Relaxed structures from a DFT study of Re on Mo's site at the top of the slip by 1/2[1-11] on (110) in Mo (Im-3m)

They can include metastable forms and reference structures, such as a clean host or a free molecule. Learned potentials proposed many of the starting structures, and made any amorphous part.

A guest at one site (Mo119Re), relaxed in r2SCAN with the slip held:
120
Lattice="7.2765 -5.1453 0 1.8191 10.2905 0 0.4548 -1.2863 22.4573" pbc="T T T"
Mo 5.457 -3.859 1.026
Mo 1.819 -1.287 1.027
Mo 4.548 -1.286 1.026
Mo 7.276 -1.286 1.027
Mo 0.91 1.286 1.026
Mo 3.638 1.286 1.027
Mo 6.367 1.287 1.025
Mo 2.729 3.859 1.026
Mo 5.457 3.859 1.029
Mo 8.186 3.859 1.027
Mo 1.819 6.431 1.028
Mo 4.548 6.432 1.026
Mo 7.276 -5.145 3.253
Mo 3.638 -2.573 3.255
Mo 6.366 -2.572 3.255
Mo 2.73 0 3.255
Mo 5.457 0 3.256
Mo 8.185 0.001 3.253
Mo 1.819 2.572 3.253
Mo 4.549 2.572 3.253
Mo 7.277 2.573 3.256
Mo 3.637 5.145 3.256
Mo 6.366 5.146 3.252
Mo 2.73 7.717 3.253
Mo 5.457 -3.86 5.487
Mo 1.817 -1.286 5.486
Mo 4.548 -1.286 5.488
Mo 7.278 -1.287 5.486
Mo 0.91 1.286 5.484
Mo 3.638 1.286 5.487
Mo 6.367 1.285 5.486
Mo 2.731 3.863 5.479
Mo 5.457 3.859 5.484
Mo 8.183 3.856 5.479
Mo 1.819 6.432 5.486
Mo 4.548 6.433 5.486
Mo 7.275 -5.143 7.708
Mo 3.632 -2.57 7.714
Mo 6.366 -2.572 7.705
Mo 2.731 -0.002 7.706
Mo 5.464 -0.002 7.714
Mo 8.189 -0.003 7.71
Mo 1.821 2.571 7.708
Mo 4.549 2.572 7.708
Mo 7.278 2.576 7.709
Mo 3.637 5.142 7.709
Mo 6.365 5.146 7.708
Mo 2.726 7.721 7.709
Mo 5.456 -3.859 9.916
Mo 1.81 -1.261 9.943
Mo 4.549 -1.287 9.93
Mo 7.286 -1.314 9.943
Re 0.909 1.287 9.871
Mo 3.639 1.284 9.917
Mo 6.379 1.289 9.928
Mo 2.723 3.839 9.932
Mo 5.457 3.859 9.931
Mo 8.192 3.88 9.932
Mo 1.819 6.433 9.926
Mo 4.536 6.431 9.927
Mo 6.835 -3.846 12.308
Mo 2.26 1.274 12.31
Mo 3.185 -1.29 12.36
Mo 5.911 -1.281 12.361
Mo 4.997 1.293 12.35
Mo 7.727 1.286 12.357
Mo 1.365 3.878 12.373
Mo 4.089 3.858 12.36
Mo 6.826 3.859 12.359
Mo 3.187 6.431 12.356
Mo 5.917 6.426 12.351
Mo 2.273 8.984 12.373
Mo 5.009 -2.579 14.568
Mo 7.735 -2.578 14.563
Mo 1.36 0.005 14.563
Mo 4.086 0.005 14.569
Mo 6.817 0.003 14.578
Mo 3.183 2.572 14.573
Mo 5.911 2.572 14.576
Mo 8.642 2.572 14.577
Mo 2.273 5.146 14.578
Mo 5.004 5.145 14.575
Mo 7.731 5.146 14.573
Mo 4.098 7.715 14.579
Mo 6.824 -3.859 16.793
Mo 3.184 -1.285 16.791
Mo 5.911 -1.287 16.792
Mo 2.272 1.286 16.794
Mo 5.002 1.287 16.797
Mo 7.731 1.286 16.798
Mo 1.363 3.859 16.795
Mo 4.092 3.858 16.796
Mo 6.823 3.86 16.796
Mo 3.184 6.432 16.798
Mo 5.913 6.431 16.797
Mo 2.275 9.004 16.796
Mo 5.003 -2.572 19.025
Mo 7.73 -2.573 19.026
Mo 1.365 0.001 19.025
Mo 4.093 -0.001 19.026
Mo 6.822 0 19.026
Mo 3.183 2.573 19.025
Mo 5.911 2.572 19.027
Mo 8.641 2.573 19.026
Mo 2.274 5.144 19.027
Mo 5.004 5.146 19.026
Mo 7.732 5.145 19.026
Mo 4.093 7.718 19.026
Mo 6.822 -3.859 21.253
Mo 3.184 -1.286 21.254
Mo 5.912 -1.287 21.254
Mo 2.273 1.286 21.254
Mo 5.002 1.286 21.252
Mo 7.731 1.286 21.255
Mo 1.365 3.859 21.253
Mo 4.093 3.859 21.255
Mo 6.822 3.859 21.254
Mo 3.184 6.432 21.253
Mo 5.912 6.432 21.254
Mo 2.274 9.004 21.254

A guest at one site (Mo119Re), relaxed in r2SCAN with the slip held:
120
Lattice="7.2765 -5.1453 0 1.8191 10.2905 0 0.4548 -1.2863 22.4573" pbc="T T T"
Mo 5.457 -3.859 1.028
Mo 1.82 -1.287 1.028
Mo 4.548 -1.286 1.028
Mo 7.276 -1.286 1.026
Mo 0.909 1.286 1.027
Mo 3.638 1.286 1.026
Mo 6.367 1.287 1.027
Mo 2.729 3.859 1.027
Mo 5.457 3.86 1.026
Mo 8.186 3.859 1.027
Mo 1.82 6.431 1.026
Mo 4.548 6.432 1.028
Mo 1.82 2.574 3.25
Mo 7.276 2.571 3.25
Mo 7.277 -5.145 3.255
Mo 3.638 -2.573 3.262
Mo 6.367 -2.573 3.255
Mo 2.728 0.001 3.256
Mo 5.457 0 3.255
Mo 8.186 0 3.253
Mo 4.548 2.573 3.253
Mo 3.639 5.146 3.255
Mo 6.368 5.145 3.256
Mo 2.729 7.718 3.255
Mo 5.463 -3.863 5.491
Mo 1.813 -1.282 5.491
Mo 4.548 -1.285 5.489
Mo 7.277 -1.287 5.483
Mo 0.908 1.286 5.486
Mo 3.636 1.287 5.484
Mo 6.368 1.288 5.483
Mo 2.727 3.857 5.484
Mo 5.459 3.858 5.484
Mo 8.187 3.86 5.486
Mo 1.819 6.432 5.483
Mo 4.548 6.43 5.489
Re 7.276 -5.145 7.707
Mo 3.638 -2.573 7.704
Mo 6.368 -2.575 7.705
Mo 2.724 0.001 7.707
Mo 5.463 0.007 7.705
Mo 8.186 0 7.705
Mo 1.811 2.564 7.704
Mo 4.548 2.573 7.705
Mo 7.284 2.582 7.705
Mo 3.632 5.138 7.705
Mo 6.372 5.144 7.707
Mo 2.728 7.72 7.705
Mo 5.461 -3.864 9.913
Mo 1.815 -1.282 9.913
Mo 4.545 -1.286 9.922
Mo 7.276 -1.285 9.926
Mo 0.906 1.293 9.92
Mo 3.636 1.287 9.926
Mo 6.369 1.29 9.925
Mo 2.727 3.856 9.926
Mo 5.459 3.858 9.926
Mo 8.189 3.852 9.92
Mo 1.82 6.43 9.926
Mo 4.551 6.431 9.922
Mo 6.824 -3.856 12.345
Mo 3.181 -1.288 12.347
Mo 5.915 6.433 12.347
Mo 2.271 9.002 12.345
Mo 5.912 -1.285 12.354
Mo 2.274 1.284 12.355
Mo 5.002 1.286 12.356
Mo 7.731 1.287 12.355
Mo 1.365 3.858 12.355
Mo 4.094 3.859 12.356
Mo 6.822 3.861 12.355
Mo 3.184 6.43 12.353
Mo 5.002 -2.573 14.572
Mo 7.731 -2.573 14.574
Mo 1.365 0 14.572
Mo 4.093 0 14.575
Mo 6.822 0 14.575
Mo 3.184 2.573 14.575
Mo 5.912 2.572 14.575
Mo 8.641 2.573 14.574
Mo 2.273 5.145 14.575
Mo 5.002 5.145 14.575
Mo 7.731 5.145 14.572
Mo 4.093 7.718 14.572
Mo 6.822 -3.859 16.796
Mo 3.183 -1.286 16.795
Mo 5.912 -1.287 16.796
Mo 2.274 1.286 16.796
Mo 5.002 1.286 16.796
Mo 7.731 1.286 16.796
Mo 1.364 3.859 16.797
Mo 4.093 3.859 16.796
Mo 6.822 3.859 16.796
Mo 3.183 6.432 16.796
Mo 5.912 6.432 16.795
Mo 2.274 9.004 16.795
Mo 5.002 -2.573 19.027
Mo 7.731 -2.573 19.027
Mo 1.364 0 19.027
Mo 4.093 0 19.026
Mo 6.822 0 19.027
Mo 3.183 2.573 19.027
Mo 5.912 2.573 19.027
Mo 8.641 2.573 19.027
Mo 2.274 5.145 19.027
Mo 5.003 5.145 19.027
Mo 7.731 5.145 19.026
Mo 4.093 7.718 19.027
Mo 6.821 -3.859 21.255
Mo 3.183 -1.286 21.255
Mo 5.912 -1.286 21.254
Mo 2.274 1.286 21.254
Mo 5.003 1.286 21.255
Mo 7.731 1.286 21.255
Mo 1.364 3.859 21.255
Mo 4.093 3.859 21.254
Mo 6.822 3.859 21.255
Mo 3.184 6.432 21.255
Mo 5.912 6.431 21.255
Mo 2.274 9.004 21.255

A guest at one site (Mo119Re), relaxed in r2SCAN with the slip held:
120
Lattice="7.2765 -5.1453 0 1.8191 10.2905 0 0.4548 -1.2863 22.4573" pbc="T T T"
Mo 5.458 -3.86 1.029
Mo 1.818 -1.285 1.029
Mo 4.548 -1.286 1.034
Mo 7.277 -1.287 1.029
Mo 0.91 1.286 1.028
Mo 3.637 1.287 1.029
Mo 6.367 1.286 1.027
Mo 2.73 3.861 1.023
Mo 5.457 3.859 1.026
Mo 8.185 3.857 1.023
Mo 1.819 6.431 1.026
Mo 4.548 6.432 1.027
Mo 7.278 -5.144 3.257
Mo 3.638 -2.573 3.258
Mo 6.372 -2.576 3.26
Mo 2.724 0.004 3.26
Mo 5.458 0.001 3.257
Mo 8.186 -0.001 3.253
Mo 1.818 2.571 3.256
Mo 4.547 2.573 3.253
Mo 7.278 2.575 3.253
Mo 3.636 5.143 3.253
Mo 6.368 5.145 3.253
Mo 2.728 7.719 3.253
Mo 5.461 -3.86 5.484
Mo 1.818 -1.283 5.483
Mo 4.548 -1.286 5.482
Mo 7.278 -1.289 5.483
Re 0.91 1.286 5.483
Mo 3.634 1.287 5.484
Mo 6.372 1.294 5.483
Mo 2.722 3.851 5.482
Mo 5.457 3.859 5.483
Mo 8.192 3.867 5.482
Mo 1.819 6.431 5.483
Mo 4.542 6.424 5.483
Mo 7.279 -5.144 7.701
Mo 3.639 -2.574 7.7
Mo 6.372 -2.576 7.696
Mo 2.724 0.003 7.696
Mo 5.457 0.001 7.7
Mo 8.187 -0.001 7.704
Mo 1.816 2.572 7.701
Mo 4.546 2.573 7.704
Mo 7.278 2.575 7.705
Mo 3.636 5.143 7.705
Mo 6.369 5.145 7.704
Mo 2.728 7.719 7.704
Mo 5.461 -3.86 9.921
Mo 1.82 -1.287 9.922
Mo 4.548 -1.286 9.914
Mo 7.275 -1.286 9.922
Mo 0.91 1.286 9.921
Mo 3.635 1.287 9.921
Mo 6.365 1.286 9.923
Mo 2.731 3.86 9.931
Mo 5.457 3.859 9.925
Mo 8.184 3.859 9.931
Mo 1.819 6.432 9.925
Mo 4.549 6.432 9.923
Mo 6.821 -3.859 12.351
Mo 3.184 -1.286 12.35
Mo 5.912 -1.287 12.351
Mo 2.274 1.287 12.352
Mo 5.002 1.286 12.352
Mo 7.732 1.285 12.354
Mo 1.363 3.858 12.356
Mo 4.093 3.861 12.355
Mo 6.822 3.857 12.355
Mo 3.183 6.432 12.354
Mo 5.912 6.432 12.352
Mo 2.275 9.005 12.356
Mo 5.003 -2.573 14.574
Mo 7.731 -2.573 14.574
Mo 1.365 0 14.574
Mo 4.093 0 14.574
Mo 6.821 0 14.575
Mo 3.184 2.572 14.575
Mo 5.912 2.573 14.575
Mo 8.641 2.573 14.575
Mo 2.274 5.145 14.575
Mo 5.003 5.145 14.575
Mo 7.731 5.145 14.575
Mo 4.094 7.718 14.575
Mo 6.822 -3.859 16.797
Mo 3.184 -1.286 16.797
Mo 5.912 -1.286 16.797
Mo 2.274 1.286 16.797
Mo 5.002 1.286 16.797
Mo 7.731 1.286 16.797
Mo 1.364 3.859 16.797
Mo 4.093 3.859 16.797
Mo 6.822 3.859 16.797
Mo 3.184 6.432 16.797
Mo 5.912 6.432 16.797
Mo 2.274 9.004 16.797
Mo 5.003 -2.573 19.028
Mo 7.731 -2.573 19.028
Mo 1.364 0 19.028
Mo 4.093 0 19.028
Mo 6.822 0 19.027
Mo 3.183 2.573 19.027
Mo 5.912 2.573 19.028
Mo 8.641 2.573 19.027
Mo 2.274 5.145 19.028
Mo 5.003 5.145 19.027
Mo 7.731 5.146 19.028
Mo 4.093 7.718 19.028
Mo 6.821 -3.859 21.256
Mo 3.184 -1.287 21.256
Mo 5.912 -1.287 21.256
Mo 2.274 1.286 21.255
Mo 5.003 1.286 21.254
Mo 7.731 1.286 21.255
Mo 1.364 3.859 21.254
Mo 4.093 3.859 21.255
Mo 6.822 3.859 21.254
Mo 3.184 6.431 21.254
Mo 5.912 6.432 21.256
Mo 2.274 9.004 21.255

A guest at one site (Mo119Re), relaxed in r2SCAN with the slip held:
120
Lattice="7.2765 -5.1453 0 1.8191 10.2905 0 0.4548 -1.2863 22.4573" pbc="T T T"
Mo 5.462 -3.863 1.034
Mo 1.814 -1.283 1.034
Mo 4.548 -1.286 1.031
Mo 7.277 -1.287 1.027
Mo 0.908 1.284 1.03
Mo 3.637 1.286 1.027
Mo 6.369 1.289 1.026
Mo 2.727 3.857 1.026
Mo 5.458 3.859 1.027
Mo 8.187 3.861 1.03
Mo 1.819 6.433 1.027
Mo 4.547 6.431 1.031
Re 7.276 -5.145 3.253
Mo 3.638 -2.573 3.253
Mo 6.368 -2.576 3.253
Mo 2.726 0 3.253
Mo 5.463 0.007 3.253
Mo 8.186 0 3.253
Mo 1.813 2.564 3.253
Mo 4.548 2.573 3.253
Mo 7.283 2.581 3.253
Mo 3.633 5.138 3.253
Mo 6.37 5.145 3.253
Mo 2.727 7.721 3.253
Mo 5.462 -3.862 5.475
Mo 1.815 -1.283 5.475
Mo 4.548 -1.286 5.478
Mo 7.277 -1.287 5.482
Mo 0.908 1.284 5.48
Mo 3.637 1.286 5.482
Mo 6.369 1.289 5.482
Mo 2.727 3.856 5.482
Mo 5.458 3.859 5.482
Mo 8.188 3.861 5.48
Mo 1.819 6.433 5.482
Mo 4.547 6.431 5.478
Mo 7.277 -5.145 7.702
Mo 3.638 -2.573 7.696
Mo 6.367 -2.573 7.701
Mo 2.728 0.001 7.701
Mo 5.457 -0.001 7.702
Mo 8.186 0 7.704
Mo 1.821 2.574 7.707
Mo 4.548 2.573 7.704
Mo 7.275 2.571 7.707
Mo 3.639 5.146 7.702
Mo 6.368 5.145 7.701
Mo 2.728 7.719 7.701
Mo 5.457 -3.859 9.922
Mo 1.82 -1.287 9.922
Mo 4.547 -1.287 9.922
Mo 7.276 -1.287 9.925
Mo 0.909 1.285 9.924
Mo 3.639 1.285 9.924
Mo 6.367 1.287 9.923
Mo 2.728 3.859 9.923
Mo 5.457 3.86 9.925
Mo 8.187 3.86 9.924
Mo 1.82 6.432 9.924
Mo 4.549 6.432 9.922
Mo 6.821 -3.858 12.354
Mo 3.183 -1.286 12.354
Mo 5.911 -1.286 12.354
Mo 2.273 1.287 12.354
Mo 5.002 1.287 12.354
Mo 7.732 1.286 12.353
Mo 1.365 3.859 12.354
Mo 4.093 3.859 12.354
Mo 6.822 3.859 12.354
Mo 3.184 6.432 12.354
Mo 5.912 6.431 12.354
Mo 2.274 9.004 12.354
Mo 5.002 -2.573 14.575
Mo 7.731 -2.573 14.575
Mo 1.364 0 14.575
Mo 4.093 0 14.575
Mo 6.822 0 14.575
Mo 3.183 2.573 14.575
Mo 5.912 2.573 14.575
Mo 8.641 2.572 14.575
Mo 2.274 5.145 14.575
Mo 5.003 5.145 14.575
Mo 7.731 5.145 14.575
Mo 4.093 7.718 14.575
Mo 6.821 -3.859 16.798
Mo 3.183 -1.287 16.798
Mo 5.912 -1.286 16.797
Mo 2.274 1.286 16.797
Mo 5.003 1.286 16.798
Mo 7.731 1.286 16.797
Mo 1.364 3.859 16.798
Mo 4.093 3.859 16.797
Mo 6.822 3.859 16.798
Mo 3.184 6.432 16.798
Mo 5.912 6.432 16.798
Mo 2.274 9.004 16.798
Mo 5.003 -2.573 19.029
Mo 7.731 -2.572 19.027
Mo 1.364 0 19.028
Mo 4.093 -0.001 19.027
Mo 6.822 0 19.028
Mo 3.183 2.572 19.028
Mo 5.912 2.573 19.027
Mo 8.641 2.573 19.028
Mo 2.275 5.145 19.027
Mo 5.003 5.145 19.029
Mo 7.731 5.145 19.029
Mo 4.094 7.718 19.029
Mo 6.823 -3.86 21.257
Mo 3.183 -1.286 21.257
Mo 5.912 -1.287 21.256
Mo 2.275 1.288 21.251
Mo 5.003 1.286 21.254
Mo 7.73 1.285 21.251
Mo 1.364 3.859 21.254
Mo 4.093 3.86 21.256
Mo 6.823 3.858 21.257
Mo 3.183 6.432 21.257
Mo 5.912 6.432 21.262
Mo 2.274 9.004 21.256

A guest at one site (Mo119Re), relaxed in r2SCAN with the slip held:
120
Lattice="7.2765 -5.1453 0 1.8191 10.2905 0 0.4548 -1.2863 22.4573" pbc="T T T"
Mo 5.46 -3.859 1.026
Mo 1.818 -1.283 1.026
Mo 4.548 -1.286 1.026
Mo 7.278 -1.289 1.026
Re 0.91 1.286 1.026
Mo 3.636 1.287 1.026
Mo 6.372 1.294 1.026
Mo 2.723 3.85 1.026
Mo 5.457 3.859 1.026
Mo 8.192 3.868 1.026
Mo 1.819 6.432 1.026
Mo 4.543 6.424 1.026
Mo 7.278 -5.143 3.249
Mo 3.637 -2.573 3.248
Mo 6.372 -2.576 3.245
Mo 2.724 0.003 3.246
Mo 5.458 0.001 3.248
Mo 1.818 2.571 3.249
Mo 8.187 -0.001 3.252
Mo 4.547 2.573 3.252
Mo 7.278 2.575 3.252
Mo 3.636 5.143 3.252
Mo 6.368 5.145 3.252
Mo 2.728 7.719 3.252
Mo 5.458 -3.859 5.479
Mo 1.818 -1.286 5.479
Mo 4.548 -1.286 5.475
Mo 7.277 -1.287 5.48
Mo 0.91 1.286 5.481
Mo 3.637 1.287 5.479
Mo 6.367 1.286 5.481
Mo 2.73 3.86 5.485
Mo 5.457 3.859 5.482
Mo 8.185 3.857 5.485
Mo 1.819 6.432 5.482
Mo 4.548 6.432 5.481
Mo 7.277 -5.145 7.703
Mo 3.638 -2.572 7.702
Mo 6.366 -2.572 7.702
Mo 2.729 0 7.702
Mo 5.457 0 7.702
Mo 8.185 0 7.704
Mo 1.819 2.573 7.703
Mo 4.548 2.572 7.704
Mo 7.277 2.573 7.703
Mo 3.638 5.145 7.703
Mo 6.367 5.146 7.704
Mo 2.729 7.718 7.704
Mo 5.457 -3.859 9.924
Mo 1.82 -1.286 9.924
Mo 4.548 -1.286 9.924
Mo 7.276 -1.286 9.924
Mo 0.91 1.286 9.924
Mo 3.638 1.286 9.924
Mo 6.367 1.286 9.925
Mo 2.729 3.859 9.924
Mo 5.457 3.859 9.924
Mo 8.186 3.859 9.925
Mo 1.819 6.431 9.924
Mo 4.548 6.432 9.925
Mo 6.822 -3.859 12.355
Mo 3.183 -1.286 12.354
Mo 5.912 -1.286 12.355
Mo 2.273 1.286 12.355
Mo 5.002 1.286 12.355
Mo 7.731 1.287 12.355
Mo 1.364 3.859 12.355
Mo 4.093 3.858 12.355
Mo 6.822 3.859 12.354
Mo 3.184 6.431 12.355
Mo 5.912 6.431 12.355
Mo 2.274 9.004 12.355
Mo 5.003 -2.572 14.576
Mo 7.731 -2.573 14.576
Mo 1.364 0 14.576
Mo 4.093 0 14.576
Mo 6.822 0 14.576
Mo 3.183 2.573 14.576
Mo 5.912 2.573 14.576
Mo 8.641 2.573 14.576
Mo 2.274 5.145 14.576
Mo 5.003 5.145 14.576
Mo 7.731 5.145 14.576
Mo 4.093 7.718 14.576
Mo 6.821 -3.859 16.799
Mo 3.184 -1.287 16.799
Mo 5.912 -1.287 16.799
Mo 2.274 1.286 16.798
Mo 5.003 1.286 16.798
Mo 7.731 1.286 16.798
Mo 1.364 3.859 16.797
Mo 4.093 3.859 16.798
Mo 6.821 3.859 16.798
Mo 3.184 6.431 16.797
Mo 5.912 6.432 16.799
Mo 2.274 9.004 16.798
Mo 5.003 -2.573 19.035
Mo 7.732 -2.573 19.03
Mo 1.364 0 19.029
Mo 4.092 0 19.03
Mo 6.822 0 19.029
Mo 3.184 2.574 19.024
Mo 5.912 2.573 19.027
Mo 8.64 2.571 19.024
Mo 2.274 5.145 19.027
Mo 5.003 5.146 19.029
Mo 7.732 5.145 19.03
Mo 4.092 7.719 19.03
Mo 6.827 -3.862 21.261
Mo 3.179 -1.283 21.262
Mo 5.913 -1.286 21.258
Mo 2.273 1.284 21.257
Mo 5.002 1.286 21.255
Mo 7.733 1.289 21.254
Mo 1.365 3.858 21.255
Mo 4.091 3.857 21.255
Mo 6.823 3.859 21.255
Mo 3.183 6.433 21.255
Mo 5.912 6.431 21.259
Mo 2.275 9.006 21.257
